Relaxed structures: Cmcm ScSi(111) on R-3m CdCN2(01-12)

2 cells of ScSi(111) on 3 of CdCN2(01-12), with [11-2] along [20-2-1]; the film is strained by +3.3% and −2.5% in the plane and +0.4% along its normal. The learned potential PET-MAD placed the film on the substrate, for up to three pairs of terminations. DFT then relaxed up to 6 Å on each side of the interface, with the rest of the substrate held and the rest of the film rigid, and the same atoms of each slab alone.

The interface (21 C, 21 Cd, 42 N, 20 Sc and 20 Si atoms), relaxed in r2SCAN+rVV10:
124
Lattice="3.5329 5.2726 0 -7.0657 5.2726 0 0 0 44.8" pbc="T T F"
N -1.763 1.879 6.835
N -5.296 7.151 6.835
N -1.763 7.151 6.835
C -5.296 5.977 7.147
C -1.764 5.977 7.147
C 1.769 5.977 7.147
Cd -3.53 3.27 7.234
Cd 0.003 3.27 7.234
Cd -3.53 8.543 7.234
N -5.297 4.783 7.484
N -1.764 4.783 7.484
N 1.769 4.783 7.484
N -3.534 3.132 9.586
N -0.001 3.132 9.586
N -3.534 8.405 9.586
Cd -5.3 4.621 9.923
Cd -1.767 4.621 9.923
Cd 1.765 4.621 9.923
C 0 1.978 9.994
C -3.533 7.251 9.994
C 0 7.251 9.994
N 0.001 0.822 10.401
N -3.532 6.094 10.401
N 0.001 6.095 10.401
N -5.299 4.309 12.284
N -1.766 4.309 12.284
N 1.766 4.309 12.284
Cd 0 0.538 12.76
C -1.766 3.175 12.76
C 1.766 3.174 12.76
Cd -3.533 5.811 12.76
Cd 0 5.811 12.76
C -1.766 8.447 12.76
N -1.766 2.04 13.235
N -5.299 7.313 13.235
N -1.766 7.313 13.235
N 0 0.22 15.105
N -3.533 5.492 15.105
N 0 5.492 15.105
Cd -1.766 1.722 15.581
C -3.533 4.358 15.581
C 0 4.358 15.581
Cd -5.299 6.994 15.581
Cd -1.766 6.994 15.581
C -3.533 9.631 15.581
N -3.533 3.224 16.057
N 0 3.224 16.057
N -3.533 8.496 16.057
N -1.766 1.403 17.927
N -5.299 6.676 17.927
N -1.766 6.676 17.927
Cd -3.533 2.905 18.402
Cd 0 2.905 18.402
C -5.299 5.542 18.402
C -1.766 5.542 18.402
C 1.766 5.542 18.402
Cd -3.533 8.178 18.402
N -5.299 4.408 18.878
N -1.766 4.407 18.878
N 1.766 4.407 18.878
N -0.026 2.642 20.749
N -3.535 7.816 20.712
N 0.042 7.802 20.719
Cd -5.252 4.094 21.136
C -0.002 1.493 21.188
Cd 1.78 4.095 21.176
Cd -1.791 4.121 21.278
C -3.527 6.71 21.252
C 0.028 6.725 21.303
N 0.02 0.344 21.619
N -3.522 5.613 21.809
N 0.021 5.63 21.872
N -1.796 8.895 23.325
N 1.891 3.762 23.44
N -1.914 3.646 23.562
C -1.806 7.827 23.906
Cd -3.426 10.428 23.913
C -5.255 7.923 23.96
C -1.529 2.622 24.125
Cd 0.008 5.164 24.123
Cd -3.602 5.128 24.352
N -5.358 6.85 24.539
N -1.79 6.792 24.575
N -1.132 1.653 24.765
Sc 0.319 1.598 26.469
Si -5.308 4.339 26.584
Si 0.007 4.374 26.615
Sc -1.492 6.792 26.709
Sc -2.67 3.73 27.44
Sc -4.387 9.009 27.445
Si -4.085 6.182 27.474
Si 1.206 6.205 27.513
Si -5.616 7.02 29.2
Si -0.304 7.014 29.258
Sc -5.231 4.231 29.378
Sc 0.063 4.233 29.381
Sc -1.052 1.023 29.958
Sc -2.845 6.309 29.983
Si -2.453 3.51 30.135
Si -4.232 8.773 30.129
Si -3.986 4.359 31.838
Si 1.314 4.359 31.838
Sc -5.421 6.837 31.99
Sc -0.121 6.837 31.99
Sc -1.197 3.642 32.596
Sc -2.963 8.915 32.596
Si -0.864 0.848 32.747
Si -2.63 6.12 32.747
Si -4.148 6.93 34.428
Si 1.151 6.93 34.428
Sc -3.779 4.135 34.593
Sc 1.52 4.135 34.593
Sc 0.408 0.944 35.193
Sc -1.358 6.217 35.193
Si -1.026 3.424 35.316
Si -2.793 8.697 35.316
Si -2.466 4.251 37.142
Si 2.833 4.251 37.142
Sc -3.941 6.678 37.15
Sc 1.358 6.678 37.15
Sc 0.219 3.553 37.701
Sc -1.547 8.826 37.701
Si 0.554 0.828 37.99
Si -1.213 6.1 37.99

The strained slab of Cmcm ScSi(111) alone (20 Sc and 20 Si atoms), relaxed in r2SCAN+rVV10:
40
Lattice="3.5329 5.2726 0 -7.0657 5.2726 0 0 0 25.6" pbc="T T F"
Si -5.263 4.352 7.088
Si 0.037 4.352 7.088
Sc 0.378 1.612 7.37
Sc -1.388 6.885 7.37
Sc -2.546 3.754 7.931
Si -4.011 6.2 7.911
Si 1.288 6.2 7.911
Sc -4.312 9.026 7.931
Si -5.473 7.023 9.764
Si -0.174 7.023 9.764
Sc -5.119 4.237 9.883
Sc 0.181 4.237 9.883
Sc -0.955 1.036 10.483
Sc -2.722 6.309 10.483
Si -2.336 3.523 10.644
Si -4.102 8.796 10.644
Si -3.855 4.346 12.346
Si 1.445 4.346 12.346
Sc -5.29 6.824 12.498
Sc 0.01 6.824 12.498
Sc -1.066 3.629 13.104
Sc -2.832 8.902 13.104
Si -0.733 0.834 13.255
Si -2.499 6.107 13.255
Si -4.017 6.917 14.936
Si 1.282 6.917 14.936
Sc -3.648 4.122 15.101
Sc 1.651 4.122 15.101
Sc 0.539 0.931 15.701
Sc -1.227 6.204 15.701
Si -0.895 3.411 15.824
Si -2.662 8.684 15.824
Si -2.335 4.238 17.649
Si -4.101 9.51 17.649
Sc -3.81 6.665 17.657
Sc 1.489 6.665 17.657
Sc 0.35 3.54 18.209
Sc -1.416 8.812 18.209
Si -6.381 6.087 18.498
Si -1.082 6.087 18.498
